Relaxed surfaces of AlMn3 (I4/mmm)

Miller indices refer to the conventional cell with roughly a = 3.8 Å, c = 7.3 Å. A slab's termination, or an adsorbate's site, needn't be the most stable one. Unless it was free, the lattice is the bulk crystal's, which may come from another functional.

A (112) slab (4 Al and 12 Mn atoms, net moment 8.6 μB), relaxed in RPBE:
16
Lattice="4.4807 0 0 0 5.4317 0 0 0 20.7603" pbc="T T F"
Al 1.685 2.716 6.981
Mn 3.938 1.38 7.176
Mn 3.938 4.051 7.176
Mn 1.712 0 7.258
Mn 2.161 1.38 9.297
Mn 0.015 2.716 9.263
Mn 2.161 4.052 9.297
Al 4.399 0 9.363
Al 2.916 2.716 11.398
Mn 2.82 0 11.498
Mn 0.673 1.336 11.464
Mn 0.673 4.096 11.464
Mn 1.122 2.716 13.502
Mn 3.377 1.335 13.585
Mn 3.377 4.096 13.585
Al 1.149 0 13.779

A (112) slab with N added as an adsorbate (8 Al, 24 Mn and 1 N atoms, net moment 16.4 μB), relaxed in RPBE with the first 16 atoms held:
33
Lattice="4.4807 5.4317 0 -4.4807 5.4317 0 0 0 20.7603" pbc="T T F"
Al 1.685 2.716 5.731
Al 1.685 8.148 5.731
Mn -0.542 1.38 5.926
Mn -0.542 4.051 5.926
Mn -0.542 6.812 5.926
Mn -0.542 9.483 5.926
Mn -2.768 5.432 6.008
Mn 1.712 5.432 6.008
Mn 0.015 2.716 8.013
Mn -2.319 4.052 8.047
Mn 2.161 4.052 8.047
Mn -2.319 6.812 8.047
Mn 2.161 6.812 8.047
Mn 0.015 8.148 8.013
Al -0.082 5.432 8.113
Al 4.399 5.432 8.113
Mn 0.657 1.35 10.238
Al -1.583 2.716 10.161
Mn 0.657 4.081 10.238
Mn -1.643 5.426 10.245
Mn 2.838 5.438 10.245
Mn 0.652 6.776 10.194
Al -1.59 8.148 10.16
Mn 0.652 9.519 10.194
Mn 1.081 8.148 12.229
Mn 1.192 2.716 12.31
Mn 3.365 4.1 12.338
Mn -1.116 6.764 12.338
Mn -1.108 1.377 12.383
Mn -1.108 4.055 12.383
Al -3.321 5.404 12.474
Al 1.159 5.46 12.474
N -0.307 2.717 13.325

A (112) slab with N added as an adsorbate (8 Al, 24 Mn and 1 N atoms, net moment 16 μB), relaxed in RPBE with the first 16 atoms held:
33
Lattice="4.4807 5.4317 0 -4.4807 5.4317 0 0 0 20.7603" pbc="T T F"
Al 1.685 2.716 5.731
Al 1.685 8.148 5.731
Mn -0.542 1.38 5.926
Mn -0.542 4.051 5.926
Mn -0.542 6.812 5.926
Mn -0.542 9.483 5.926
Mn -2.768 5.432 6.008
Mn 1.712 5.432 6.008
Mn 0.015 2.716 8.013
Mn -2.319 4.052 8.047
Mn 2.161 4.052 8.047
Mn -2.319 6.812 8.047
Mn 2.161 6.812 8.047
Mn 0.015 8.148 8.013
Al -0.082 5.432 8.113
Al 4.399 5.432 8.113
Al -1.572 8.148 10.143
Mn 0.661 1.342 10.22
Al -1.57 2.716 10.155
Mn 0.661 4.09 10.22
Mn -1.659 5.426 10.237
Mn 2.822 5.438 10.237
Mn 0.666 6.778 10.223
Mn 0.666 9.518 10.223
Mn 1.192 2.716 12.255
Mn -1.086 6.756 12.333
Mn 1.061 8.148 12.307
Mn -1.086 9.539 12.333
Mn -1.067 1.359 12.364
Mn -1.067 4.072 12.364
Al -3.326 5.447 12.481
Al 1.155 5.416 12.481
N -1.842 2.716 13.263

A (112) slab (8 Al and 24 Mn atoms, net moment 17.2 μB), relaxed in RPBE with the first 16 atoms held:
32
Lattice="4.4807 5.4317 0 -4.4807 5.4317 0 0 0 20.7603" pbc="T T F"
Al 1.685 2.716 5.731
Al 1.685 8.148 5.731
Mn -0.542 1.38 5.926
Mn -0.542 4.051 5.926
Mn -0.542 6.812 5.926
Mn -0.542 9.483 5.926
Mn -2.768 5.432 6.008
Mn 1.712 5.432 6.008
Mn 0.015 2.716 8.013
Mn -2.319 4.052 8.047
Mn 2.161 4.052 8.047
Mn -2.319 6.812 8.047
Mn 2.161 6.812 8.047
Mn 0.015 8.148 8.013
Al -0.082 5.432 8.113
Al 4.399 5.432 8.113
Al -1.558 2.716 10.148
Al -1.559 8.148 10.147
Mn 0.678 1.334 10.214
Mn 0.678 4.097 10.214
Mn 0.678 6.767 10.213
Mn 0.678 9.528 10.213
Mn -1.658 5.432 10.251
Mn 2.823 5.431 10.251
Mn 1.125 2.716 12.248
Mn 1.12 8.148 12.249
Mn -1.102 1.337 12.337
Mn -1.102 4.095 12.337
Mn 3.377 4.096 12.335
Mn -1.104 6.768 12.335
Al -3.332 5.431 12.529
Al 1.149 5.432 12.529
